Relaxed crystal structures

VMn2Ru4Sn (P4/mmm), relaxed in r2SCAN:
{"group": "P4/mmm", "cell": {"a": 4.274, "c": 6.225}, "sites": [["Sn", "1a", 0, 0, 0], ["V", "1d", 0.5, 0.5, 0.5], ["Mn", "1c", 0.5, 0.5, 0], ["Mn", "1b", 0, 0, 0.5], ["Ru", "4i", 0, 0.5, 0.2681]]}

V2MnRu4Sn (P4/mmm), relaxed in r2SCAN:
{"group": "P4/mmm", "cell": {"a": 4.281, "c": 6.229}, "sites": [["Sn", "1a", 0, 0, 0], ["V", "1d", 0.5, 0.5, 0.5], ["Mn", "1c", 0.5, 0.5, 0], ["V", "1b", 0, 0, 0.5], ["Ru", "4i", 0, 0.5, 0.2718]]}

MnIr4Zn2Sn (P4/mmm), relaxed in r2SCAN:
{"group": "P4/mmm", "cell": {"a": 4.355, "c": 6.094}, "sites": [["Sn", "1a", 0, 0, 0], ["Zn", "1d", 0.5, 0.5, 0.5], ["Mn", "1c", 0.5, 0.5, 0], ["Zn", "1b", 0, 0, 0.5], ["Ir", "4i", 0, 0.5, 0.2599]]}

V4MnRu4Sn (R-3m), relaxed in r2SCAN:
{"group": "R-3m", "cell": {"a": 4.281, "c": 26.404}, "sites": [["Sn", "3a", 0, 0, 0], ["Mn", "3b", 0, 0, 0.5], ["Ru", "6c", 0, 0, 0.1033], ["V", "6c", 0, 0, 0.1983], ["Ru", "6c", 0, 0, 0.2955], ["V", "6c", 0, 0, 0.4047]]}

Mo2MnRu4Sn (P4/mmm), relaxed in r2SCAN:
{"group": "P4/mmm", "cell": {"a": 4.21, "c": 6.737}, "sites": [["Sn", "1a", 0, 0, 0], ["Mo", "1d", 0.5, 0.5, 0.5], ["Mn", "1c", 0.5, 0.5, 0], ["Mo", "1b", 0, 0, 0.5], ["Ru", "4i", 0, 0.5, 0.2558]]}

MnIr5Zn3Sn (R3m), relaxed in r2SCAN:
{"group": "R3m", "cell": {"a": 4.314, "c": 26.571}, "sites": [["Sn", "3a", 0, 0, 0], ["Ir", "3a", 0, 0, 0.1014], ["Zn", "3a", 0, 0, 0.1993], ["Ir", "3a", 0, 0, 0.2985], ["Zn", "3a", 0, 0, 0.404], ["Ir", "3a", 0, 0, 0.5001], ["Zn", "3a", 0, 0, 0.5964], ["Ir", "3a", 0, 0, 0.7014], ["Mn", "3a", 0, 0, 0.8009], ["Ir", "3a", 0, 0, 0.8984]]}
